Relaxed structures from a DFT study of interstitial H near the interface of nitrided SiO2 on 4H-SiC(11-20)

They can include metastable forms and reference structures, such as a clean host or a free molecule. Learned potentials proposed many of the starting structures, and made any amorphous part.

A periodic cell (C68H5N12O60Si107, net moment 1 μB), relaxed in r2SCAN:
252
Lattice="10.6618 0 0 0 10.0772 0 0.2082 1.0451 27.3764" pbc="T T T"
Si 2.633 0.171 0.597
C 2.722 2.131 0.56
Si 0.947 2.882 0.634
Si 8.014 0.401 0.725
Si 9.949 5.387 0.68
Si 6.195 7.817 0.71
C 6.301 9.69 0.7
Si 6.266 2.854 0.78
Si 4.586 5.287 0.776
Si 0.933 7.842 0.77
N 1.003 9.606 0.849
N 7.851 2.152 0.907
N 0.874 4.644 0.851
N 6.21 4.607 0.896
N 4.621 7.039 0.905
N 10.007 7.137 0.898
C 0.04 2.129 2.131
C 8.932 4.669 2.122
C 3.616 9.66 2.127
Si 0.073 0.24 2.17
Si 5.374 0.264 2.199
C 5.346 2.148 2.243
Si 3.581 2.746 2.201
Si 8.91 2.778 2.174
C 3.581 4.643 2.218
Si 1.817 5.274 2.202
Si 7.162 5.285 2.196
C 1.872 7.155 2.219
C 7.202 7.173 2.151
Si 3.643 7.754 2.207
Si 8.977 7.8 2.179
C 8.96 9.702 2.156
Si 2.717 0.22 3.71
Si 8.067 0.249 3.733
C 2.692 2.119 3.726
C 8.062 2.152 3.749
Si 0.917 2.753 3.721
C 0.933 4.646 3.747
Si 9.819 5.284 3.725
C 9.828 7.185 3.749
Si 6.296 7.8 3.732
C 0.936 9.688 3.739
C 6.284 9.692 3.728
Si 6.269 2.768 3.762
C 6.283 4.662 3.758
Si 4.492 5.276 3.761
C 4.515 7.177 3.765
Si 0.955 7.795 3.754
Si 0.059 0.241 5.282
Si 5.392 0.24 5.272
C 0.048 2.135 5.275
C 5.38 2.136 5.288
Si 3.598 2.752 5.275
Si 8.937 2.763 5.288
C 3.602 4.642 5.289
C 8.937 4.652 5.273
Si 1.824 5.274 5.284
Si 7.162 5.285 5.289
C 1.839 7.172 5.287
C 7.173 7.179 5.275
Si 3.618 7.798 5.29
Si 8.947 7.802 5.285
C 3.612 9.687 5.264
C 8.943 9.69 5.277
C 2.715 2.134 6.82
C 8.047 2.139 6.828
Si 0.938 2.758 6.817
Si 6.269 2.762 6.823
C 0.94 4.647 6.823
C 6.272 4.651 6.826
Si 4.494 5.278 6.825
Si 9.828 5.281 6.816
C 4.502 7.175 6.828
C 9.834 7.176 6.821
Si 0.949 7.798 6.822
Si 6.278 7.801 6.813
C 0.945 9.687 6.826
C 6.275 9.689 6.812
Si 2.721 10.318 6.814
Si 8.053 10.321 6.818
C 7.17 7.176 8.347
Si 5.387 10.321 8.349
C 5.379 2.138 8.355
C 10.713 2.134 8.359
Si 3.603 2.76 8.365
Si 8.936 2.759 8.368
C 3.605 4.649 8.362
C 8.938 4.648 8.358
Si 1.829 5.279 8.359
Si 7.163 5.283 8.36
C 1.838 7.174 8.354
Si 3.614 7.8 8.364
Si 8.946 7.798 8.355
C 3.609 9.69 8.359
C 8.943 9.688 8.358
Si 10.719 10.318 8.371
C 2.711 2.136 9.913
C 8.043 2.137 9.91
Si 0.932 2.754 9.903
Si 6.265 2.764 9.891
C 0.938 4.644 9.896
C 6.272 4.653 9.897
Si 4.497 5.282 9.897
Si 9.823 5.275 9.899
C 4.509 7.179 9.903
C 9.838 7.171 9.889
Si 0.955 7.795 9.891
Si 6.286 7.802 9.884
C 0.947 9.685 9.922
C 6.278 9.69 9.88
Si 2.723 10.317 9.908
Si 8.056 10.319 9.899
C 5.382 2.149 11.423
C 10.704 2.13 11.441
C 8.924 4.641 11.445
C 3.619 4.658 11.435
Si 1.832 5.268 11.428
Si 7.15 5.287 11.437
C 1.849 7.175 11.415
C 7.178 7.183 11.415
Si 3.63 7.8 11.448
Si 8.965 7.8 11.425
C 8.941 9.692 11.441
Si 5.399 10.324 11.413
Si 8.92 2.747 11.462
Si 3.592 2.766 11.456
C 3.611 9.697 11.455
Si 10.718 10.309 11.475
C 2.666 2.145 13.039
C 8.019 2.127 13.041
Si 0.891 2.722 13.011
Si 6.251 2.772 12.98
C 0.931 4.626 12.976
C 6.266 4.662 13.016
Si 4.481 5.29 12.997
Si 9.844 5.284 12.958
C 4.553 7.173 13.014
C 9.888 7.171 12.957
Si 0.996 7.789 12.972
Si 6.319 7.798 12.974
C 6.293 9.693 12.952
Si 2.706 10.337 13.005
Si 8.071 10.299 13.011
C 0.951 9.677 13.078
N 2.014 7.106 14.239
N 10.575 2.005 14.325
N 5.224 2.143 14.258
N 3.492 4.626 14.312
N 7.323 7.139 14.275
N 9.011 9.58 14.349
Si 1.881 5.371 14.411
Si 8.936 7.817 14.437
Si 5.348 10.456 14.373
Si 8.991 2.766 14.538
Si 3.642 2.874 14.469
C 8.997 4.669 14.545
Si 7.24 5.38 14.465
Si 3.59 7.821 14.479
C 3.651 9.687 14.483
Si 10.6 10.329 14.565
H 3.141 10.042 15.389
O 6.35 10.115 15.583
O 0.918 5.154 15.729
O 9.644 7.11 15.748
H 8.411 2.271 15.806
O 6.459 4.929 15.808
Si 9.978 5.499 15.916
O 4.184 7.316 15.905
O 3.14 2.521 15.997
O 0.443 9.895 16.082
O 4.152 4.678 17.128
Si 5.736 5.045 17.23
Si 6.396 10.012 17.165
Si 3.332 3.317 17.415
O 9.535 5.052 17.409
Si 4.637 7.592 17.429
O 5.136 9.116 17.624
O 7.775 9.329 17.589
Si 0.531 9.97 17.716
O 6.415 1.407 17.779
O 5.838 6.561 17.77
O 0.386 1.443 18.123
O 1.898 3.575 18.084
O 6.406 3.993 18.25
O 1.956 9.437 18.267
O 4.218 2.494 18.505
O 3.42 7.332 18.46
O 10.081 9.141 18.571
Si 5.826 2.56 18.717
Si 0.941 2.658 19.014
Si 9.869 5.018 18.989
Si 8.526 9.276 19.011
O 0.43 6.041 19.313
Si 2.744 8.506 19.34
O 10.318 3.534 19.447
O 7.887 8.017 19.796
O 8.613 5.486 19.909
O 8.264 10.584 19.943
O 3.944 9.308 20.062
O 6.301 2.324 20.227
O 1.81 2.148 20.274
H 4.014 5.013 20.4
O 1.784 7.906 20.5
Si 0.658 6.783 20.739
Si 8.43 6.859 20.771
Si 7.205 1.199 20.964
O 9.898 7.397 21.232
Si 4.56 9.773 21.476
O 6.146 10.141 21.458
Si 2.349 1.828 21.748
O 3.745 1.035 21.841
O 1.037 5.705 21.895
O 7.461 6.623 22.034
O 8.056 1.956 22.12
O 1.175 0.966 22.471
O 4.302 8.579 22.535
O 2.645 3.162 22.623
O 9.686 4.109 22.64
O 7.004 4.214 22.937
Si 8.328 3.273 23.035
Si 0.182 5.15 23.16
Si 6.838 5.791 23.292
O 5.302 6.301 23.555
Si 4.94 7.878 23.84
O 10.177 6.361 23.969
O 6.393 8.529 24.054
Si 1.023 10.838 24.068
Si 2.317 3.388 24.192
O 1.206 4.543 24.244
O 10.135 10.714 24.436
O 1.912 9.583 24.521
O 8.588 2.786 24.566
O 7.688 5.979 24.668
O 1.648 2.055 24.817
O 8.886 8.257 25.045
O 7.56 10.522 25.012
O 3.604 3.742 25.085
Si 9.097 6.656 25.113
O 4.01 8.219 25.135
Si 8.896 1.331 25.192
Si 7.431 8.933 25.195
Si 2.852 9.17 25.769
Si 4.044 3.993 26.617
O 9.537 6.122 26.577
O 6.906 8.398 26.621
O 3.394 10.49 26.613
O 9.17 1.316 26.779
O 5.596 3.474 26.828
H 0.41 3.616 26.777
O 4.112 5.621 26.842
O 1.887 8.367 26.794
H 5.97 11.082 27.186

A periodic cell (C68H5N12O60Si107, net moment 1 μB), relaxed in r2SCAN:
252
Lattice="10.6618 0 0 0 10.0772 0 0.2082 1.0451 27.3764" pbc="T T T"
Si 2.621 0.173 0.614
C 2.709 2.131 0.57
Si 8.001 0.394 0.747
Si 0.934 2.88 0.653
Si 9.943 5.39 0.679
Si 6.181 7.815 0.721
C 6.289 9.686 0.706
Si 6.255 2.85 0.79
N 0.865 4.644 0.848
Si 4.577 5.286 0.787
Si 0.921 7.841 0.784
N 7.843 2.146 0.907
N 6.201 4.604 0.894
N 4.607 7.038 0.903
N 9.995 7.138 0.895
N 0.991 9.604 0.852
C 0.029 2.125 2.14
C 8.923 4.666 2.112
C 7.194 7.168 2.148
C 3.607 9.658 2.127
Si 0.063 0.238 2.185
Si 5.363 0.261 2.211
C 5.336 2.144 2.248
Si 3.572 2.744 2.217
Si 8.902 2.775 2.184
C 3.572 4.64 2.222
Si 1.809 5.271 2.21
Si 7.154 5.282 2.2
C 1.863 7.15 2.22
Si 3.632 7.753 2.218
Si 8.967 7.797 2.187
C 8.952 9.696 2.161
Si 2.71 0.211 3.719
Si 8.063 0.245 3.744
C 2.683 2.114 3.735
Si 0.907 2.751 3.733
C 0.926 4.642 3.749
Si 9.814 5.279 3.727
C 9.823 7.18 3.748
Si 6.291 7.797 3.736
C 0.929 9.685 3.744
C 6.277 9.689 3.732
C 8.053 2.149 3.753
Si 6.263 2.765 3.771
C 6.278 4.658 3.758
Si 4.486 5.274 3.767
C 4.511 7.172 3.765
Si 0.953 7.793 3.761
Si 0.051 0.239 5.29
Si 5.385 0.239 5.281
C 0.042 2.131 5.284
C 5.374 2.132 5.293
Si 3.594 2.75 5.285
Si 8.932 2.76 5.294
C 3.599 4.639 5.292
C 8.933 4.648 5.272
Si 1.822 5.273 5.287
Si 7.16 5.282 5.292
C 1.837 7.167 5.288
C 7.17 7.174 5.272
Si 3.612 7.797 5.291
Si 8.942 7.8 5.289
C 3.608 9.683 5.265
C 8.94 9.687 5.278
C 2.709 2.13 6.826
C 8.042 2.133 6.834
Si 0.936 2.755 6.823
Si 6.264 2.759 6.827
C 0.94 4.642 6.825
C 6.272 4.647 6.826
Si 4.495 5.274 6.826
Si 9.828 5.28 6.814
C 4.504 7.17 6.826
C 9.838 7.171 6.818
Si 0.951 7.795 6.823
Si 6.282 7.799 6.813
C 0.945 9.684 6.832
C 6.274 9.685 6.815
Si 2.722 10.313 6.819
Si 8.052 10.311 6.82
C 7.173 7.171 8.344
Si 8.946 7.798 8.347
Si 5.384 10.318 8.346
C 5.377 2.134 8.361
C 10.711 2.131 8.365
Si 3.603 2.757 8.364
Si 8.937 2.756 8.369
C 3.607 4.645 8.364
C 8.94 4.644 8.355
Si 1.833 5.277 8.357
Si 7.167 5.282 8.353
C 1.841 7.17 8.353
Si 3.614 7.8 8.362
C 3.611 9.686 8.358
C 8.946 9.684 8.357
Si 10.718 10.317 8.375
C 2.711 2.13 9.916
C 8.042 2.131 9.912
Si 0.932 2.752 9.902
Si 6.268 2.759 9.887
C 0.943 4.64 9.899
C 6.278 4.647 9.895
Si 4.503 5.281 9.891
Si 9.829 5.271 9.889
C 4.518 7.174 9.9
C 9.848 7.166 9.883
Si 0.965 7.794 9.89
Si 6.294 7.799 9.876
C 0.953 9.681 9.929
C 6.284 9.685 9.881
Si 2.727 10.307 9.905
Si 8.063 10.314 9.894
C 5.385 2.144 11.424
C 10.708 2.125 11.448
Si 3.599 2.763 11.445
C 8.93 4.637 11.439
C 3.625 4.653 11.435
Si 1.842 5.268 11.419
Si 7.159 5.285 11.423
C 1.858 7.172 11.421
C 7.189 7.178 11.409
Si 3.636 7.799 11.433
Si 8.976 7.798 11.413
C 8.952 9.687 11.438
Si 5.403 10.321 11.404
Si 8.926 2.744 11.45
C 3.618 9.693 11.457
Si 10.724 10.305 11.469
Si 9.852 5.279 12.938
C 6.304 9.686 12.948
C 2.672 2.139 13.034
C 8.024 2.118 13.037
Si 0.899 2.721 13.002
Si 6.258 2.769 12.965
C 0.94 4.624 12.979
C 6.271 4.657 13.01
Si 4.488 5.283 12.986
C 4.567 7.167 13.009
C 9.904 7.164 12.957
Si 1.012 7.784 12.976
Si 6.333 7.794 12.959
Si 2.725 10.334 13.002
Si 8.076 10.288 12.989
C 0.968 9.674 13.105
N 10.58 2.008 14.334
N 5.246 2.141 14.262
N 3.503 4.62 14.323
N 2.036 7.105 14.263
N 7.327 7.136 14.279
N 9.013 9.572 14.348
Si 3.66 2.865 14.435
Si 1.89 5.365 14.408
Si 7.244 5.376 14.442
Si 8.944 7.806 14.417
Si 5.375 10.458 14.357
Si 8.988 2.762 14.519
C 8.996 4.661 14.525
Si 3.62 7.82 14.466
C 3.68 9.685 14.489
Si 10.58 10.34 14.541
H 3.166 10.041 15.392
O 6.419 10.15 15.569
O 0.915 5.15 15.736
H 8.419 2.276 15.8
O 6.468 4.929 15.804
O 9.637 7.101 15.757
Si 9.969 5.482 15.879
O 4.263 7.361 15.909
O 3.171 2.474 15.97
O 0.33 9.962 16.157
O 4.16 4.648 17.149
Si 6.573 10.054 17.127
Si 5.745 5.025 17.216
Si 3.378 3.254 17.374
O 9.49 4.993 17.369
Si 4.752 7.631 17.409
O 8.038 9.48 17.567
O 5.401 9.091 17.674
Si 0.564 10.095 17.725
O 6.55 1.417 17.808
O 5.851 6.522 17.808
O 1.927 3.465 18.032
O 2.055 9.675 18.153
O 0.206 1.456 18.337
O 6.426 3.995 18.257
O 3.492 7.524 18.434
O 4.276 2.432 18.465
Si 5.876 2.551 18.705
O 10.224 9.024 18.838
Si 9.876 5.15 18.919
O 0.273 6.411 18.988
Si 0.955 2.715 19.064
Si 8.508 9.308 19.083
Si 2.864 8.757 19.238
O 10.489 3.775 19.502
O 7.776 8.022 19.716
O 8.645 5.553 19.905
Si 0.256 7.723 19.9
O 4.008 9.516 20.048
O 8.31 10.575 20.048
O 6.328 2.328 20.229
O 1.842 2.196 20.307
O 1.703 8.256 20.274
Si 8.366 6.907 20.75
Si 7.214 1.24 21.027
O 9.828 7.626 21.073
Si 4.57 9.87 21.527
O 6.16 10.191 21.53
H 1.769 5.139 21.722
Si 2.335 1.88 21.805
O 3.75 1.119 21.932
O 0.955 5.633 21.862
O 7.469 6.666 22.04
O 8.046 2.002 22.171
O 1.161 0.994 22.479
O 4.281 8.615 22.496
O 2.565 3.252 22.649
O 9.628 4.123 22.709
O 6.955 4.26 22.939
Si 8.271 3.314 23.108
Si 10.792 5.167 23.191
Si 6.811 5.835 23.307
O 5.271 6.345 23.516
Si 4.904 7.92 23.828
O 10.126 6.434 23.9
O 6.36 8.556 24.042
Si 0.969 10.867 24.083
Si 2.261 3.436 24.252
O 1.147 4.591 24.306
O 10.067 10.79 24.392
O 1.842 9.607 24.537
O 8.492 2.828 24.634
O 7.673 6.024 24.664
O 1.602 2.083 24.822
O 8.855 8.305 25.025
O 7.506 10.55 25.005
O 3.573 3.764 25.101
Si 9.088 6.71 25.105
O 3.954 8.252 25.095
Si 8.838 1.358 25.217
Si 7.391 8.961 25.203
Si 2.806 9.192 25.778
O 9.558 6.154 26.542
Si 4.03 3.998 26.644
O 6.872 8.404 26.612
O 3.365 10.507 26.6
O 9.149 1.294 26.785
O 5.583 3.476 26.827
H 0.4 3.611 26.792
O 4.103 5.629 26.842
O 1.864 8.367 26.792
H 5.957 11.086 27.196

A periodic cell (C68H5N12O60Si107, net moment 1 μB), relaxed in r2SCAN:
252
Lattice="10.6618 0 0 0 10.0772 0 0.2082 1.0451 27.3764" pbc="T T T"
Si 2.627 0.174 0.614
C 2.717 2.132 0.559
Si 8.006 0.399 0.745
Si 0.942 2.883 0.655
Si 9.945 5.39 0.702
Si 6.183 7.821 0.722
C 6.294 9.692 0.701
Si 6.263 2.853 0.792
N 0.868 4.647 0.845
Si 4.58 5.288 0.784
Si 0.923 7.842 0.78
N 0.994 9.605 0.844
N 7.851 2.151 0.905
N 6.206 4.607 0.89
N 4.609 7.041 0.895
N 9.995 7.139 0.89
C 0.035 2.128 2.136
C 8.924 4.669 2.121
C 7.196 7.171 2.145
C 3.612 9.661 2.123
Si 0.068 0.24 2.181
Si 5.367 0.264 2.208
C 5.341 2.148 2.247
Si 3.576 2.748 2.215
Si 8.908 2.778 2.188
C 3.575 4.642 2.217
Si 1.813 5.273 2.21
Si 7.155 5.286 2.202
C 1.866 7.152 2.212
Si 3.635 7.757 2.215
Si 8.969 7.801 2.185
C 8.956 9.699 2.155
Si 2.712 0.213 3.716
Si 8.066 0.249 3.743
C 2.688 2.117 3.732
Si 0.911 2.755 3.732
C 0.929 4.646 3.747
Si 9.817 5.282 3.733
C 9.824 7.183 3.744
Si 6.291 7.8 3.734
C 0.932 9.688 3.739
C 6.28 9.692 3.729
C 8.058 2.151 3.752
Si 6.268 2.768 3.772
C 6.28 4.661 3.757
Si 4.488 5.278 3.765
C 4.512 7.175 3.76
Si 0.955 7.798 3.758
Si 0.054 0.241 5.284
Si 5.389 0.242 5.279
C 0.045 2.134 5.282
C 5.377 2.136 5.292
Si 3.598 2.753 5.285
Si 8.935 2.764 5.294
C 3.602 4.642 5.289
C 8.934 4.651 5.274
Si 1.825 5.277 5.284
Si 7.161 5.285 5.292
C 1.838 7.171 5.283
C 7.171 7.178 5.269
Si 3.613 7.801 5.285
Si 8.945 7.804 5.286
C 3.611 9.687 5.262
C 8.942 9.69 5.275
C 2.713 2.134 6.825
C 8.045 2.137 6.834
Si 0.939 2.759 6.823
Si 6.267 2.764 6.828
C 0.942 4.646 6.822
C 6.273 4.651 6.826
Si 4.496 5.277 6.825
Si 9.83 5.284 6.815
C 4.502 7.174 6.821
C 9.836 7.174 6.815
Si 0.949 7.799 6.818
Si 6.28 7.803 6.812
C 0.947 9.687 6.827
C 6.276 9.689 6.813
Si 2.723 10.319 6.818
Si 8.052 10.317 6.819
C 1.841 7.174 8.348
C 7.172 7.175 8.342
Si 8.947 7.801 8.345
Si 5.386 10.319 8.346
C 5.379 2.137 8.362
C 10.713 2.134 8.363
Si 3.604 2.762 8.365
Si 8.939 2.76 8.37
C 3.607 4.649 8.363
C 8.942 4.648 8.356
Si 1.833 5.28 8.356
Si 7.168 5.285 8.353
Si 3.616 7.803 8.36
C 3.611 9.689 8.356
C 8.947 9.688 8.356
Si 10.722 10.319 8.37
C 2.713 2.135 9.918
C 8.044 2.136 9.913
Si 0.934 2.756 9.902
Si 6.269 2.763 9.891
C 0.943 4.644 9.896
C 6.278 4.652 9.895
Si 4.503 5.284 9.891
Si 9.829 5.274 9.891
C 4.515 7.178 9.9
C 9.844 7.171 9.881
Si 0.961 7.798 9.884
Si 6.29 7.803 9.876
C 0.952 9.685 9.922
C 6.284 9.69 9.882
Si 2.726 10.314 9.902
Si 8.061 10.32 9.896
C 5.386 2.148 11.428
C 10.708 2.128 11.446
C 8.929 4.64 11.442
C 3.627 4.657 11.435
Si 1.842 5.269 11.418
Si 7.157 5.287 11.426
C 1.856 7.175 11.411
C 7.184 7.183 11.41
Si 3.635 7.802 11.437
Si 8.972 7.801 11.413
C 8.947 9.691 11.439
Si 5.406 10.324 11.408
Si 8.925 2.748 11.455
Si 3.599 2.766 11.452
C 3.619 9.697 11.454
Si 10.723 10.306 11.465
Si 9.853 5.283 12.941
C 2.672 2.143 13.041
C 8.025 2.123 13.043
Si 0.897 2.721 13.005
Si 6.257 2.77 12.975
C 0.939 4.625 12.974
C 6.273 4.66 13.013
Si 4.49 5.29 12.988
C 4.561 7.173 13.019
C 9.896 7.169 12.953
Si 1.003 7.789 12.961
Si 6.328 7.799 12.965
C 6.302 9.692 12.956
Si 2.715 10.337 12.997
Si 8.077 10.296 12.999
C 0.962 9.676 13.079
N 2.019 7.107 14.242
N 10.584 2.003 14.332
N 5.236 2.142 14.269
N 3.503 4.628 14.318
N 7.329 7.139 14.276
Si 1.891 5.37 14.398
Si 7.252 5.381 14.444
Si 8.944 7.816 14.421
N 9.016 9.579 14.352
Si 5.355 10.454 14.364
Si 8.997 2.76 14.528
Si 3.652 2.874 14.453
C 9.006 4.664 14.536
Si 3.594 7.823 14.473
C 3.659 9.687 14.482
Si 10.604 10.327 14.544
H 3.145 10.046 15.384
O 6.342 10.109 15.599
O 0.929 5.154 15.732
O 9.646 7.109 15.749
H 8.422 2.277 15.806
O 6.476 4.933 15.803
Si 9.988 5.499 15.881
O 4.163 7.34 15.935
O 3.153 2.527 15.998
O 0.441 9.89 16.083
O 4.166 4.701 17.145
Si 5.755 5.058 17.213
Si 6.404 10.017 17.17
Si 3.351 3.332 17.394
O 9.55 5.049 17.395
Si 4.661 7.602 17.436
O 7.778 9.324 17.617
O 5.153 9.125 17.675
Si 0.536 9.962 17.696
O 6.441 1.407 17.803
O 5.864 6.571 17.771
O 0.413 1.43 18.138
O 1.918 3.59 18.088
O 6.421 4.009 18.248
O 1.953 9.41 18.265
O 4.231 2.512 18.503
O 3.486 7.347 18.534
O 10.101 9.148 18.602
Si 5.839 2.576 18.704
Si 0.967 2.656 18.995
Si 9.867 4.988 18.956
Si 8.543 9.295 19.023
O 0.461 5.998 19.313
Si 2.777 8.541 19.342
O 10.342 3.527 19.455
O 7.967 8.029 19.85
O 8.635 5.473 19.901
O 8.268 10.596 19.963
O 3.884 9.423 20.104
O 6.305 2.354 20.227
O 1.838 2.189 20.28
O 1.819 7.89 20.517
Si 0.662 6.817 20.664
Si 8.436 6.824 20.785
Si 7.198 1.224 20.96
O 9.938 7.272 21.315
Si 4.543 9.841 21.515
O 6.131 10.177 21.467
Si 2.34 1.866 21.761
H 1.858 5.051 21.831
O 3.756 1.119 21.927
O 1.086 5.652 21.925
O 7.461 6.602 22.033
O 8.045 1.978 22.125
O 1.172 0.992 22.465
O 4.284 8.615 22.535
O 2.552 3.271 22.599
O 9.646 4.138 22.655
O 6.965 4.225 22.959
Si 8.275 3.274 23.063
Si 10.748 5.126 23.291
Si 6.815 5.808 23.309
O 5.281 6.33 23.537
Si 4.925 7.912 23.847
O 10.166 6.418 23.976
O 6.386 8.547 24.038
Si 1.01 10.837 24.066
Si 2.316 3.401 24.227
O 1.193 4.565 24.282
O 10.118 10.749 24.414
O 1.898 9.585 24.508
O 8.586 2.811 24.579
O 7.69 5.999 24.661
O 1.649 2.062 24.794
O 8.864 8.298 25.029
O 7.54 10.556 24.977
O 3.609 3.761 25.08
Si 9.07 6.708 25.15
O 3.987 8.233 25.125
Si 8.882 1.344 25.207
Si 7.403 8.972 25.2
Si 2.831 9.182 25.783
Si 4.045 3.996 26.642
O 9.538 6.139 26.571
O 6.882 8.419 26.607
O 3.373 10.505 26.597
O 9.157 1.306 26.779
O 5.598 3.477 26.822
H 0.414 3.614 26.787
O 4.111 5.627 26.833
O 1.859 8.37 26.779
H 5.96 11.092 27.192
